Relaxed point defects in Mg3CdSe4 (P-43m)

Each is one defect in a periodic cell, named by the atoms that it adds and removes. Nearby atoms may have rearranged, and its site needn't be the most stable one. Unless it was free, the lattice is the bulk crystal's, which may come from another functional.

One Se vacancy (Cd8Mg24Se31), relaxed in HSE06:
63
Lattice="11.9933 0 0 0 11.9933 0 0 0 11.9933" pbc="T T T"
Cd 5.982 5.982 0.005
Mg 9.066 9.066 0.028
Cd 0.477 0.477 0.477
Se 7.539 1.531 1.531
Se 4.398 4.398 1.501
Se 10.471 4.448 1.511
Se 1.531 7.539 1.531
Se 7.541 7.541 1.512
Se 4.448 10.471 1.511
Se 10.583 10.583 1.486
Mg 11.967 2.925 2.925
Mg 2.925 11.967 2.925
Mg 5.977 2.975 2.975
Mg 2.975 5.977 2.975
Mg 8.99 5.987 2.991
Mg 5.987 8.99 2.991
Mg 11.956 9.017 2.969
Mg 9.017 11.956 2.969
Se 4.398 1.501 4.398
Se 10.471 1.511 4.448
Se 1.501 4.398 4.398
Se 7.508 4.446 4.446
Se 4.446 7.508 4.446
Se 1.511 10.471 4.448
Se 10.459 7.522 4.456
Se 7.522 10.459 4.456
Cd 5.982 0.005 5.982
Mg 2.975 2.975 5.977
Mg 8.99 2.991 5.987
Cd 0.005 5.982 5.982
Cd 5.99 5.99 5.99
Mg 2.991 8.99 5.987
Mg 8.997 8.997 5.999
Cd 11.991 11.991 6.023
Se 1.531 1.531 7.539
Se 7.541 1.512 7.541
Se 4.446 4.446 7.508
Se 10.459 4.456 7.522
Se 1.512 7.541 7.541
Se 7.522 7.522 7.522
Se 4.456 10.459 7.522
Se 10.462 10.462 7.545
Mg 5.987 2.991 8.99
Mg 11.956 2.969 9.017
Mg 2.991 5.987 8.99
Mg 8.997 5.999 8.997
Mg 5.999 8.997 8.997
Mg 2.969 11.956 9.017
Mg 9.066 0.028 9.066
Mg 0.028 9.066 9.066
Se 4.448 1.511 10.471
Se 1.511 4.448 10.471
Se 7.522 4.456 10.459
Se 4.456 7.522 10.459
Se 10.462 7.545 10.462
Se 7.545 10.462 10.462
Se 10.583 1.486 10.583
Se 1.486 10.583 10.583
Mg 2.925 2.925 11.967
Mg 9.017 2.969 11.956
Cd 11.991 6.023 11.991
Mg 2.969 9.017 11.956
Cd 6.023 11.991 11.991
